Relaxed surfaces of CsSb9Te7Hf8Si16Nb8 (P4mm)

Miller indices refer to the conventional cell with roughly a = 7.3 Å, c = 21.5 Å. A slab's termination, or an adsorbate's site, needn't be the most stable one. Unless it was free, the lattice is the bulk crystal's, which may come from another functional.

A (001) slab (1 Cs, 8 Hf, 8 Nb, 9 Sb, 16 Si and 7 Te atoms), relaxed in r2SCAN+rVV10 with the first 28 atoms held:
49
Lattice="7.2804 0 0 0 7.2804 0 0 0 34.5887" pbc="T T F"
Hf 0 0 12.567
Hf 3.64 0 12.551
Hf 0 3.64 12.551
Hf 3.64 3.64 12.551
Si 1.821 0 14.619
Si 5.46 0 14.619
Si 0 1.821 14.619
Si 3.64 1.82 14.617
Si 1.82 3.64 14.617
Si 5.46 3.64 14.617
Si 0 5.46 14.619
Si 3.64 5.46 14.617
Nb 1.821 1.821 16.599
Nb 5.46 1.821 16.599
Nb 1.821 5.46 16.599
Nb 5.46 5.46 16.599
Sb 0 0 17.797
Sb 3.64 0 17.797
Sb 0 3.64 17.797
Sb 3.64 3.64 17.798
Sb 1.82 1.82 19.682
Sb 5.46 1.82 19.682
Sb 1.82 5.46 19.682
Sb 5.46 5.46 19.682
Nb 0 0 20.875
Nb 3.64 0 20.866
Nb 0 3.64 20.866
Nb 3.64 3.64 20.869
Cs 0 0 8.471
Te 1.823 1.823 11.11
Te 5.457 1.823 11.11
Te 1.823 5.457 11.11
Te 5.457 5.457 11.11
Si 1.821 0 22.861
Si 5.46 0 22.861
Si 0 1.821 22.861
Si 3.64 1.822 22.852
Si 1.822 3.64 22.852
Si 5.458 3.64 22.852
Si 0 5.46 22.861
Si 3.64 5.458 22.852
Hf 1.825 1.825 24.942
Hf 5.455 1.825 24.942
Hf 1.825 5.455 24.942
Hf 5.455 5.455 24.942
Sb 0 0 26.228
Te 3.64 0 26.342
Te 0 3.64 26.342
Te 3.64 3.64 26.389

A (112) slab (3 Cs, 24 Hf, 24 Nb, 27 Sb, 48 Si and 21 Te atoms), relaxed in r2SCAN+rVV10 with the first 57 atoms held:
147
Lattice="10.296 0 0 0 23.9873 0 0 0 29.9135" pbc="T T F"
Sb 5.148 0.141 12.352
Te 0 0.293 12.424
Nb 2.574 18.179 12.374
Nb 7.722 18.179 12.374
Te 0 7.166 12.843
Te 5.148 7.168 12.84
Nb 2.575 13.22 12.868
Nb 7.721 13.22 12.868
Si 1.287 10.878 13.18
Si 3.861 10.877 13.179
Si 6.435 10.877 13.179
Si 9.009 10.878 13.18
Sb 0 14.302 13.382
Sb 5.148 14.302 13.382
Hf 2.574 8.458 13.455
Hf 7.722 8.458 13.455
Cs 5.148 3.415 13.908
Hf 0 21.856 14.115
Hf 5.148 21.851 14.127
Sb 2.574 16.004 14.191
Sb 7.722 16.004 14.191
Si 1.289 19.425 14.39
Si 3.862 19.422 14.392
Si 6.434 19.422 14.392
Si 9.008 19.425 14.39
Nb 0 17.081 14.703
Nb 5.148 17.076 14.7
Te 2.574 23.145 14.735
Te 7.722 23.145 14.735
Te 2.572 6.062 15.166
Te 7.724 6.062 15.166
Nb 0 12.115 15.193
Nb 5.148 12.115 15.192
Si 1.287 9.772 15.504
Si 3.861 9.774 15.505
Si 6.435 9.774 15.505
Si 9.009 9.772 15.504
Sb 2.574 13.197 15.707
Sb 7.722 13.197 15.707
Hf 0 7.353 15.78
Hf 5.148 7.368 15.787
Hf 2.58 20.749 16.446
Hf 7.716 20.749 16.446
Sb 0 14.899 16.516
Sb 5.148 14.899 16.516
Si 1.289 18.319 16.718
Si 3.862 18.318 16.714
Si 6.434 18.318 16.714
Si 9.008 18.319 16.718
Nb 2.574 15.969 17.024
Nb 7.722 15.969 17.024
Sb 0 21.919 17.002
Te 5.148 22.07 17.074
Te 0 4.958 17.489
Te 5.148 4.957 17.492
Nb 2.573 11.01 17.517
Nb 7.723 11.01 17.517
Te 0 9.596 8.064
Te 5.148 9.697 8.068
Nb 2.573 15.344 8.401
Nb 7.723 15.344 8.401
Sb 0 16.398 8.465
Sb 5.148 16.39 8.457
Si 1.302 13.138 8.588
Si 3.836 13.142 8.593
Si 6.46 13.142 8.593
Si 8.994 13.138 8.588
Hf 2.569 10.712 8.853
Hf 7.727 10.712 8.853
Te 2.545 0.835 9.173
Te 7.751 0.835 9.173
Cs 0 5.658 9.192
Sb 2.574 18.295 9.389
Sb 7.722 18.295 9.389
Hf 0 23.768 9.704
Hf 5.148 23.78 9.658
Si 1.3 21.424 9.774
Si 3.845 21.421 9.765
Si 6.451 21.421 9.765
Si 8.996 21.424 9.774
Nb 0 19.179 10.124
Nb 5.148 19.186 10.121
Te 2.574 8.301 10.488
Te 7.722 8.301 10.488
Nb 0 14.338 10.601
Nb 5.148 14.331 10.599
Si 1.289 12.019 10.856
Si 3.854 12.014 10.858
Si 6.442 12.014 10.858
Si 9.007 12.019 10.856
Hf 0 9.578 11.083
Hf 5.148 9.567 11.064
Sb 2.575 15.473 11.078
Sb 7.721 15.473 11.078
Sb 0 17.053 11.836
Sb 5.148 17.054 11.833
Hf 2.575 22.883 11.756
Hf 7.721 22.883 11.756
Si 1.271 20.481 12.074
Si 3.877 20.486 12.072
Si 6.419 20.486 12.072
Si 9.025 20.481 12.074
Si 1.271 8.715 17.826
Si 3.876 8.714 17.832
Si 6.42 8.714 17.832
Si 9.025 8.715 17.826
Hf 2.573 6.323 18.136
Hf 7.723 6.323 18.136
Sb 0 12.146 18.052
Sb 5.148 12.137 18.053
Sb 2.576 13.721 18.822
Sb 7.72 13.721 18.822
Hf 0 19.645 18.83
Hf 5.148 19.602 18.819
Cs 0 1.187 19.015
Si 1.285 17.184 19.013
Si 3.851 17.181 19.009
Si 6.445 17.181 19.009
Si 9.011 17.184 19.013
Nb 0 14.865 19.301
Nb 5.148 14.866 19.298
Te 2.627 20.908 19.46
Te 7.669 20.908 19.46
Nb 0 10.022 19.769
Nb 5.148 10.013 19.777
Si 1.3 7.772 20.128
Si 3.855 7.753 20.134
Si 6.441 7.753 20.134
Si 8.996 7.772 20.128
Hf 5.148 5.42 20.21
Hf 0 5.455 20.214
Sb 2.574 10.905 20.501
Sb 7.722 10.905 20.501
Te 2.556 4.346 20.655
Te 7.74 4.346 20.655
Hf 2.528 18.503 21.003
Hf 7.768 18.503 21.003
Si 1.309 16.062 21.304
Si 3.826 16.057 21.266
Si 6.47 16.057 21.266
Si 8.987 16.062 21.304
Sb 0 12.796 21.445
Sb 5.148 12.768 21.412
Nb 2.572 13.863 21.508
Nb 7.724 13.863 21.508
Te 0 19.519 21.859
Sb 5.148 18.711 21.991

A (111) slab (3 Cs, 24 Hf, 24 Nb, 27 Sb, 48 Si and 21 Te atoms), relaxed in r2SCAN+rVV10 with the first 61 atoms held:
147
Lattice="10.296 0 0 5.148 22.2684 0 0 0 31.159" pbc="T T F"
Hf 5.148 3.059 12.615
Hf 10.296 3.056 12.627
Te 2.574 4.448 12.952
Te 7.722 4.448 12.952
Nb 7.721 16.62 13.199
Nb 12.871 16.62 13.199
Si 1.286 0.736 13.394
Si 3.859 0.739 13.392
Si 6.437 0.739 13.392
Si 9.01 0.736 13.394
Sb 5.148 17.786 13.476
Sb 10.296 17.786 13.475
Sb 7.722 19.62 13.911
Sb 12.87 19.62 13.911
Si 3.861 14.394 13.992
Si 6.435 14.394 13.992
Si 9.009 14.396 13.993
Si 11.583 14.396 13.993
Nb 5.148 20.774 14.186
Nb 10.296 20.78 14.187
Te 5.148 10.696 14.435
Te 10.296 10.695 14.438
Hf 7.722 12.086 14.767
Hf 12.87 12.086 14.767
Hf 2.568 2.462 15.126
Hf 7.728 2.462 15.126
Sb 5.148 3.722 15.425
Te 10.296 3.886 15.464
Nb 5.148 16.026 15.702
Nb 10.296 16.025 15.704
Si 1.286 0.141 15.896
Si 3.859 0.143 15.899
Si 6.437 0.143 15.899
Si 9.01 0.141 15.896
Sb 7.722 17.19 15.98
Sb 12.87 17.19 15.98
Cs 5.148 7.249 16.263
Sb 5.148 19.024 16.415
Sb 10.296 19.024 16.416
Si 3.861 13.801 16.497
Si 6.435 13.801 16.497
Si 9.009 13.799 16.497
Si 11.583 13.799 16.497
Nb 7.722 20.177 16.689
Nb 12.87 20.177 16.689
Te 2.572 10.101 16.941
Te 7.724 10.101 16.941
Hf 5.148 11.507 17.275
Hf 10.296 11.491 17.271
Hf 5.148 1.866 17.636
Hf 10.296 1.869 17.624
Te 2.574 3.258 17.96
Te 7.722 3.258 17.96
Nb 7.723 15.43 18.207
Nb 12.869 15.43 18.207
Si 6.437 21.817 18.4
Si 9.01 21.814 18.402
Si 11.582 21.814 18.402
Si 14.156 21.817 18.4
Sb 5.148 16.596 18.484
Sb 10.296 16.596 18.484
Sb 10.296 17.978 7.805
Sb 5.148 18.854 8.229
Nb 7.693 17.735 8.388
Nb 12.899 17.735 8.388
Si 1.308 1.755 8.567
Si 3.864 1.827 8.553
Si 6.432 1.827 8.553
Si 8.988 1.755 8.567
Sb 7.76 20.91 8.717
Sb 12.832 20.91 8.717
Si 3.837 15.622 9.025
Si 6.459 15.622 9.025
Si 8.985 15.6 9.049
Si 11.607 15.6 9.049
Te 10.296 12.029 9.286
Te 5.148 12.146 9.251
Nb 5.148 21.924 9.251
Nb 10.296 22.019 9.281
Sb 10.296 4.239 9.493
Hf 7.723 13.302 9.8
Hf 12.869 13.302 9.8
Hf 2.643 3.519 10.193
Hf 7.653 3.519 10.193
Te 5.148 4.927 10.243
Nb 5.148 17.217 10.734
Nb 10.296 17.206 10.735
Si 1.28 1.261 10.961
Si 3.865 1.272 10.965
Si 6.431 1.272 10.965
Si 9.016 1.261 10.961
Sb 7.732 18.454 10.966
Sb 12.86 18.454 10.966
Cs 10.296 8.201 11.238
Sb 10.296 20.155 11.329
Sb 5.148 20.148 11.368
Si 3.85 15.011 11.487
Si 6.446 15.011 11.487
Si 9.009 15.01 11.509
Si 11.583 15.01 11.509
Nb 7.718 21.338 11.701
Nb 12.874 21.338 11.701
Te 7.721 11.297 11.911
Te 12.871 11.297 11.911
Hf 5.148 12.668 12.199
Hf 10.296 12.668 12.212
Sb 7.722 18.338 18.922
Sb 12.87 18.338 18.922
Si 3.872 13.24 18.997
Si 6.424 13.24 18.997
Si 9.021 13.237 18.991
Si 11.571 13.237 18.991
Nb 5.148 19.556 19.13
Nb 10.296 19.555 19.132
Te 5.148 9.429 19.493
Te 10.296 9.434 19.482
Hf 2.575 10.959 19.794
Hf 7.721 10.959 19.794
Hf 2.57 1.243 20.147
Hf 7.726 1.243 20.147
Sb 10.296 2.641 20.535
Te 5.148 2.704 20.588
Nb 5.148 14.913 20.63
Nb 10.296 14.919 20.624
Si 6.426 21.135 20.834
Si 9.02 21.132 20.837
Si 11.572 21.132 20.837
Si 14.166 21.135 20.834
Sb 7.721 15.942 21.15
Sb 12.871 15.942 21.15
Si 3.856 12.778 21.448
Si 6.44 12.778 21.448
Si 8.995 12.794 21.437
Si 11.597 12.794 21.437
Nb 7.72 19.012 21.542
Nb 12.872 19.012 21.542
Sb 5.148 17.936 21.65
Cs 10.296 6.249 21.711
Sb 10.296 17.939 21.654
Hf 5.148 10.515 22.022
Hf 10.296 10.553 22.015
Hf 5.148 0.598 22.387
Hf 10.296 0.62 22.389
Te 2.556 9.576 22.704
Te 7.74 9.576 22.704
Te 2.589 1.099 23.413
Te 7.707 1.099 23.413

A (001) slab (2 Cs, 16 Hf, 16 Nb, 18 Sb, 32 Si and 14 Te atoms), relaxed in r2SCAN+rVV10 with the first 80 atoms held:
98
Lattice="7.2804 0 0 0 14.5608 0 0 0 38.0452" pbc="T T F"
Hf 0 0 12.567
Hf 3.64 0 12.551
Hf 0 3.64 12.551
Hf 3.64 3.64 12.551
Hf 0 7.28 12.567
Hf 3.64 7.28 12.551
Hf 0 10.921 12.551
Hf 3.64 10.921 12.551
Si 1.821 0 14.619
Si 5.46 0 14.619
Si 0 1.821 14.619
Si 3.64 1.82 14.617
Si 1.82 3.64 14.617
Si 5.46 3.64 14.617
Si 0 5.46 14.619
Si 3.64 5.46 14.617
Si 1.821 7.28 14.619
Si 5.46 7.28 14.619
Si 0 9.101 14.619
Si 3.64 9.1 14.617
Si 1.82 10.921 14.617
Si 5.46 10.921 14.617
Si 0 12.74 14.619
Si 3.64 12.741 14.617
Nb 1.821 1.821 16.599
Nb 5.46 1.821 16.599
Nb 1.821 5.46 16.599
Nb 5.46 5.46 16.599
Nb 1.821 9.101 16.599
Nb 5.46 9.101 16.599
Nb 1.821 12.74 16.599
Nb 5.46 12.74 16.599
Sb 0 0 17.797
Sb 3.64 0 17.797
Sb 0 3.64 17.797
Sb 3.64 3.64 17.798
Sb 0 7.28 17.797
Sb 3.64 7.28 17.797
Sb 0 10.921 17.797
Sb 3.64 10.921 17.798
Sb 1.82 1.82 19.682
Sb 5.46 1.82 19.682
Sb 1.82 5.46 19.682
Sb 5.46 5.46 19.682
Sb 1.82 9.101 19.682
Sb 5.46 9.101 19.682
Sb 1.82 12.741 19.682
Sb 5.46 12.741 19.682
Nb 0 0 20.875
Nb 3.64 0 20.866
Nb 0 3.64 20.866
Nb 3.64 3.64 20.869
Nb 0 7.28 20.875
Nb 3.64 7.28 20.866
Nb 0 10.921 20.866
Nb 3.64 10.921 20.869
Si 1.822 0 22.858
Si 5.458 0 22.858
Si 0 1.822 22.858
Si 3.64 1.822 22.855
Si 1.822 3.64 22.855
Si 5.459 3.64 22.855
Si 0 5.458 22.858
Si 3.64 5.459 22.855
Si 1.822 7.28 22.858
Si 5.458 7.28 22.858
Si 0 9.103 22.858
Si 3.64 9.102 22.855
Si 1.822 10.921 22.855
Si 5.459 10.921 22.855
Si 0 12.739 22.858
Si 3.64 12.739 22.855
Hf 1.824 1.824 24.936
Hf 5.456 1.824 24.936
Hf 1.824 5.456 24.936
Hf 5.456 5.456 24.936
Hf 1.824 9.105 24.936
Hf 5.456 9.105 24.936
Hf 1.824 12.736 24.936
Hf 5.456 12.736 24.936
Cs 0 0 8.387
Te 1.822 1.82 11.117
Te 5.459 1.82 11.117
Te 1.819 5.46 11.129
Te 5.461 5.46 11.129
Te 1.819 9.101 11.129
Te 5.461 9.101 11.129
Te 1.822 12.741 11.117
Te 5.459 12.741 11.117
Sb 0 7.28 26.197
Sb 0 0 26.255
Te 3.64 0 26.343
Te 0 3.65 26.359
Te 3.64 3.642 26.396
Te 3.64 7.28 26.382
Te 0 10.911 26.359
Te 3.64 10.918 26.396
Cs 0 7.28 29.617

A (101) slab (2 Cs, 16 Hf, 16 Nb, 18 Sb, 32 Si and 14 Te atoms), relaxed in r2SCAN+rVV10 with the first 37 atoms held:
98
Lattice="7.2804 0 0 0 22.8557 0 0 0 30.5035" pbc="T T F"
Cs 0 8.222 12.752
Hf 1.824 2.977 12.915
Hf 5.456 2.977 12.915
Si 0 14.896 13.074
Si 3.64 14.894 13.074
Nb 0 21.398 13.34
Nb 3.64 21.4 13.34
Nb 1.821 16.773 13.705
Nb 5.46 16.773 13.705
Si 1.822 0.427 13.973
Si 5.459 0.427 13.973
Hf 0 12.371 14.147
Hf 3.64 12.356 14.141
Sb 1.82 19.695 14.687
Sb 5.46 19.695 14.687
Si 1.821 14.316 14.8
Si 5.46 14.316 14.8
Te 0 3.754 15.091
Te 3.64 3.786 15.102
Te 1.821 10.42 15.412
Te 5.459 10.42 15.412
Si 0 22.706 15.697
Si 3.64 22.704 15.697
Sb 0 17.329 15.813
Sb 3.64 17.328 15.812
Hf 1.824 1.821 16.357
Hf 5.456 1.821 16.357
Si 0 13.736 16.526
Si 3.64 13.734 16.525
Nb 0 20.246 16.793
Nb 3.64 20.238 16.79
Nb 1.821 15.613 17.157
Nb 5.46 15.613 17.157
Si 1.822 22.126 17.424
Si 5.458 22.126 17.424
Hf 0 11.196 17.592
Hf 3.64 11.196 17.592
Te 0 5.289 7.609
Si 3.64 1.978 8.83
Sb 0 19.714 8.804
Sb 3.64 19.733 8.804
Si 0 1.886 8.901
Hf 1.682 3.95 9.431
Hf 5.598 3.95 9.431
Si 0 16.005 9.713
Si 3.64 16.01 9.708
Nb 0 22.495 10.022
Nb 3.64 22.542 9.963
Nb 1.82 17.942 10.29
Nb 5.46 17.942 10.29
Si 1.823 1.493 10.527
Si 5.457 1.493 10.527
Hf 0 13.579 10.833
Hf 3.64 13.583 10.83
Sb 1.832 20.763 11.162
Sb 5.448 20.763 11.162
Te 3.64 4.945 11.331
Si 1.821 15.522 11.333
Si 5.459 15.522 11.333
Sb 0 4.735 11.557
Te 1.823 11.561 11.801
Te 5.458 11.561 11.801
Si 0 0.971 12.273
Si 3.64 0.975 12.253
Sb 0 18.487 12.352
Sb 3.64 18.483 12.354
Sb 1.818 18.523 18.138
Sb 5.463 18.523 18.138
Si 1.82 13.181 18.243
Si 5.46 13.181 18.243
Te 3.64 2.582 18.489
Sb 0 2.482 18.686
Te 1.815 9.32 18.984
Te 5.465 9.32 18.984
Si 3.64 21.5 19.129
Si 0 21.528 19.215
Sb 0 16.236 19.345
Sb 3.64 16.235 19.335
Hf 1.916 0.635 19.81
Hf 5.365 0.635 19.81
Si 0 12.643 19.983
Si 3.64 12.635 19.981
Nb 0 19.065 20.187
Nb 3.64 19.061 20.184
Nb 1.825 14.477 20.502
Nb 5.455 14.477 20.502
Si 1.837 20.923 20.743
Si 5.443 20.923 20.743
Cs 0 5.774 20.894
Hf 0 10.139 21.164
Hf 3.64 10.115 21.157
Si 1.824 12.221 21.627
Si 5.456 12.221 21.627
Sb 1.826 17.272 21.701
Sb 5.455 17.272 21.701
Te 3.64 1.179 21.991
Te 1.82 8.652 22.775
Te 5.46 8.652 22.775

A (102) slab (2 Cs, 16 Hf, 16 Nb, 18 Sb, 32 Si and 14 Te atoms), relaxed in r2SCAN+rVV10 with the first 37 atoms held:
98
Lattice="7.2804 0 0 0 26.1036 0 0 0 28.5299" pbc="T T F"
Cs 0 1.107 12.158
Te 1.821 4.556 12.282
Te 5.459 4.556 12.282
Nb 1.821 11.132 12.318
Nb 5.46 11.132 12.318
Si 1.82 8.472 12.722
Si 5.46 8.472 12.722
Si 0 18.359 12.785
Si 3.64 18.356 12.784
Nb 0 15.696 13.191
Nb 3.64 15.69 13.187
Te 0 22.284 13.233
Te 3.64 22.312 13.251
Hf 1.824 20.085 13.942
Hf 5.456 20.085 13.942
Sb 1.82 13.691 14.037
Sb 5.46 13.691 14.037
Si 0 7.459 14.233
Si 3.64 7.457 14.233
Si 1.822 17.342 14.297
Si 5.458 17.342 14.297
Sb 0 11.111 14.496
Sb 3.64 11.112 14.496
Hf 0 4.74 14.6
Hf 3.64 4.727 14.591
Te 1.821 2.524 15.305
Te 5.459 2.524 15.305
Nb 1.821 9.103 15.338
Nb 5.46 9.103 15.338
Si 1.821 6.443 15.744
Si 5.46 6.443 15.744
Si 0 16.326 15.81
Si 3.64 16.324 15.808
Nb 0 13.659 16.208
Nb 3.64 13.661 16.209
Sb 0 20.142 16.179
Te 3.64 20.253 16.254
Si 0 11.457 8.288
Si 3.64 11.459 8.285
Sb 0 15.31 8.38
Sb 3.64 15.291 8.363
Hf 0 8.819 8.745
Hf 3.64 8.82 8.743
Sb 0 22.43 8.793
Te 1.82 6.614 9.087
Te 5.46 6.614 9.087
Nb 1.82 13.18 9.338
Nb 5.46 13.18 9.338
Si 0 20.023 9.481
Si 1.821 10.568 9.717
Si 5.459 10.568 9.717
Si 3.64 20.225 9.821
Te 3.64 24.124 10.015
Nb 0 17.703 10.284
Nb 3.64 17.697 10.259
Sb 1.827 15.685 10.914
Sb 5.453 15.685 10.914
Hf 1.918 22.063 10.925
Hf 5.363 22.063 10.925
Si 1.824 19.349 11.244
Si 5.456 19.349 11.244
Si 0 9.507 11.28
Si 3.64 9.507 11.28
Hf 0 6.766 11.527
Hf 3.64 6.768 11.524
Sb 0 13.158 11.468
Sb 3.64 13.154 11.466
Hf 1.819 18.047 16.998
Hf 5.462 18.047 16.998
Sb 1.82 11.636 17.064
Sb 5.46 11.636 17.064
Cs 0 24.026 17.075
Si 1.817 15.287 17.244
Si 5.463 15.287 17.244
Si 3.64 5.447 17.268
Si 0 5.457 17.275
Hf 3.64 2.693 17.648
Sb 0 9.097 17.615
Sb 3.64 9.106 17.609
Hf 0 2.708 17.652
Nb 1.83 7.084 18.265
Nb 5.451 7.084 18.265
Si 1.822 4.584 18.713
Si 5.458 4.584 18.713
Te 1.822 0.844 18.792
Te 5.458 0.844 18.792
Si 0 14.226 18.806
Si 3.64 14.224 18.813
Nb 0 11.613 19.193
Nb 3.64 11.611 19.193
Te 0 18.176 19.476
Te 3.64 18.183 19.462
Hf 1.819 15.979 19.784
Hf 5.462 15.979 19.784
Sb 1.821 9.491 20.157
Sb 5.46 9.491 20.157
Si 1.814 13.339 20.239
Si 5.467 13.339 20.239

A (212) slab (4 Cs, 32 Hf, 32 Nb, 36 Sb, 64 Si and 28 Te atoms), relaxed in r2SCAN+rVV10 with the first 70 atoms held:
196
Lattice="16.2794 0 0 3.2559 22.6226 0 0 0 28.8838" pbc="T T F"
Nb 3.256 2.176 12.327
Nb 11.396 2.174 12.328
Sb 9.768 19.193 12.312
Te 17.907 19.064 12.351
Hf 4.072 20.666 12.714
Hf 12.215 20.668 12.721
Sb 5.698 3.545 12.766
Sb 13.837 3.545 12.766
Si 7.327 0.27 12.902
Si 15.464 0.269 12.899
Si 6.512 8.864 12.867
Si 14.651 8.862 12.868
Sb 8.14 5.584 13.003
Sb 16.279 5.584 13.003
Hf 4.884 11.077 13.052
Hf 13.024 11.077 13.052
Nb 2.443 6.965 13.438
Nb 10.582 6.965 13.437
Te 7.324 12.68 13.419
Te 15.465 12.681 13.422
Cs 9.768 15.722 13.356
Si 8.953 9.096 13.647
Si 17.094 9.097 13.648
Si 1.63 0.503 13.679
Si 9.769 0.505 13.679
Nb 8.14 2.645 13.887
Nb 16.279 2.637 13.889
Te 6.512 19.533 13.91
Te 14.651 19.501 13.92
Sb 2.442 4.013 14.325
Sb 10.582 4.013 14.325
Hf 8.952 21.138 14.284
Hf 17.088 21.135 14.276
Si 3.256 9.333 14.426
Si 11.396 9.331 14.427
Si 4.071 0.74 14.46
Si 12.209 0.74 14.458
Sb 4.884 6.052 14.562
Sb 13.024 6.053 14.562
Hf 9.768 11.53 14.616
Hf 17.907 11.546 14.611
Nb 7.325 7.434 14.997
Nb 15.465 7.434 14.998
Te 4.07 13.148 14.977
Te 12.211 13.149 14.98
Si 6.51 0.974 15.239
Si 14.65 0.972 15.24
Si 5.698 9.567 15.206
Si 13.837 9.567 15.206
Nb 4.884 3.111 15.446
Nb 13.024 3.113 15.446
Sb 3.256 20.13 15.431
Te 11.396 20.001 15.469
Hf 5.704 21.605 15.839
Hf 13.839 21.603 15.832
Sb 7.326 4.482 15.884
Sb 15.465 4.482 15.884
Si 0.815 1.207 16.021
Si 8.953 1.206 16.017
Si 8.139 9.799 15.986
Si 16.28 9.801 15.985
Sb 1.628 6.521 16.121
Sb 9.768 6.521 16.121
Hf 6.512 12.014 16.17
Hf 14.651 12.014 16.17
Te 8.953 13.618 16.54
Te 17.092 13.617 16.538
Cs 3.256 16.659 16.474
Nb 4.07 7.902 16.555
Nb 12.21 7.903 16.556
Sb 1.748 4.072 8.204
Sb 9.853 4.024 8.276
Si 16.316 7.394 8.373
Sb 16.025 19.674 8.365
Te 9.119 10.826 8.483
Te 8.347 18.937 8.508
Si 19.002 22.517 8.534
Hf 14.821 9.545 8.595
Te 17.209 11.039 8.601
Hf 6.631 9.677 8.763
Nb 3.972 5.59 8.929
Nb 12.108 5.586 8.912
Si 2.482 7.685 9.034
Si 14.77 21.998 9.045
Si 6.582 22.073 9.118
Si 10.677 7.665 9.156
Nb 9.788 1.246 9.342
Nb 1.547 1.264 9.334
Sb 4.11 2.481 9.445
Sb 12.274 2.512 9.466
Sb 14.694 4.736 9.624
Sb 6.571 4.751 9.648
Si 4.907 7.885 9.708
Si 13.042 7.871 9.738
Hf 18.576 20.035 9.72
Hf 10.537 19.871 9.778
Si 8.979 22.146 9.849
Si 16.998 22.191 9.88
Hf 3.244 10.121 10.041
Hf 11.41 10.119 10.048
Te 13.811 11.752 10.144
Te 5.641 11.833 10.152
Te 4.849 18.959 10.303
Nb 0.872 6.003 10.381
Nb 9.033 6.032 10.395
Te 13.08 18.789 10.491
Si 7.36 8.048 10.566
Si 15.521 8.093 10.596
Si 11.388 22.304 10.553
Nb 6.525 1.771 10.837
Nb 14.709 1.758 10.829
Si 3.326 22.295 10.769
Cs 15.665 15.722 10.9
Hf 7.344 20.253 11.032
Sb 8.943 3.147 11.152
Sb 0.818 3.173 11.169
Hf 15.519 20.3 11.208
Si 1.664 8.376 11.339
Si 13.835 22.444 11.349
Si 9.786 8.381 11.356
Si 5.708 22.46 11.361
Sb 3.3 5.029 11.471
Sb 11.435 5.034 11.472
Hf 8.166 10.607 11.454
Hf 16.302 10.617 11.451
Te 10.568 12.232 11.837
Nb 5.704 6.475 11.914
Nb 13.858 6.472 11.906
Te 2.436 12.236 11.862
Si 4.912 0.079 12.14
Si 4.091 8.597 12.095
Si 12.234 8.589 12.105
Si 13.052 0.13 12.177
Si 2.431 9.976 16.727
Si 3.232 1.483 16.783
Si 11.374 1.473 16.789
Si 10.56 9.989 16.759
Nb 1.611 3.603 16.983
Nb 9.762 3.599 16.965
Te 16.294 20.48 17.037
Te 8.16 20.453 17.064
Sb 4.035 5.043 17.419
Sb 12.17 5.05 17.415
Hf 10.56 22.079 17.447
Hf 18.708 22.076 17.438
Si 5.686 1.688 17.53
Si 13.806 1.697 17.546
Si 4.907 10.238 17.524
Si 13.018 10.239 17.526
Sb 6.527 6.912 17.717
Sb 14.66 6.918 17.728
Hf 3.224 12.449 17.832
Hf 11.39 12.428 17.827
Nb 8.942 8.294 18.05
Nb 17.058 8.347 18.062
Si 15.417 10.415 18.13
Si 8.111 2.012 18.318
Si 16.236 1.981 18.291
Si 7.351 10.39 18.321
Nb 6.441 4.035 18.491
Nb 14.601 4.074 18.511
Te 5.698 13.819 18.467
Te 13.838 13.811 18.496
Cs 11.585 17.192 18.46
Sb 13.069 20.859 18.689
Te 4.918 20.955 18.769
Hf 7.316 22.568 18.848
Hf 15.459 22.566 18.851
Si 1.706 10.567 19.038
Si 2.432 2.202 19.142
Si 9.745 10.56 19.054
Hf 8.241 12.805 19.097
Si 10.562 2.192 19.153
Sb 8.892 5.318 19.243
Hf 16.368 12.741 19.168
Sb 0.783 5.338 19.271
Sb 3.203 7.613 19.421
Sb 11.369 7.598 19.432
Nb 5.697 8.811 19.526
Nb 13.925 8.844 19.555
Si 4.795 2.406 19.72
Si 12.158 10.677 19.747
Si 12.975 2.407 19.842
Si 4.089 10.71 19.75
Nb 3.366 4.478 19.973
Nb 11.491 4.488 19.953
Hf 8.871 0.356 20.128
Te 2.238 14.118 20.102
Hf 0.665 0.533 20.301
Te 10.372 13.985 20.266
Te 17.783 21.758 20.319
Si 16.054 10.148 20.381
Te 9.599 21.884 20.42
Si 15.469 2.707 20.511
Sb 5.603 6.04 20.613
Sb 13.712 6.017 20.686
